CrHI (P63/mmc)

CrHI was built from VHI (P63/mmc; itself a randomly generated crystal) by replacing V by Cr.

How was it computed?
We optimised the atoms and lattice with plane-wave PBE in GPAW, keeping the symmetry. For comparison we relaxed it with the machine-learned potential SevenNet-0.

Computing times, on virtual CPUs of a shared server
Method | k-points | One run
PBE (GPAW) | 9×9×5 | 3 min on 2 CPUs
SevenNet-0 | n/a | under 1 s on 1 CPU
One run is the wall time to compute the 6-atom cell from scratch, at fixed geometry with those k-points, plus any analysis of its bands, orbitals and charges, which differs between methods.

The density of states is a broadened average over interpolated bands, and can be 20% or more from the value at the Fermi level itself. The formation energy's elemental references include the I2 molecule. The spins were started parallel, and another order may lie lower.

Where are the atoms?
The crystal is hexagonal (P63/mmc). Its primitive cell in POSCAR format:
CrHI
1.0
4.8294 0 0
-2.4147 4.1824 0
0 0 6.9731
H Cr I
2 2 2
Direct
0 0 0
0 0 0.5
0 0 0.25
0 0 0.75
0.6667 0.3333 0.25
0.3333 0.6667 0.75

What is known of its stability?
At 0 K, SevenNet-0 finds no imaginary vibration in a supercell of 48 atoms. In PBE it is unstable against its elements.

What does the calculation predict?
Property | Method and value
Formation energy (eV/atom) | PBE gives 0.045, SevenNet-0 gives −0.062
Spin moment per atom (μB) | PBE gives 1.33
Volume per atom (Å³) | PBE gives 23.47, SevenNet-0 gives 21.27
Bulk modulus (GPa) | SevenNet-0 gives 31
Density of states at E_F (states/eV per atom) | PBE gives 0.26

It has no band gap in PBE, and the states at the Fermi level are mainly Cr d.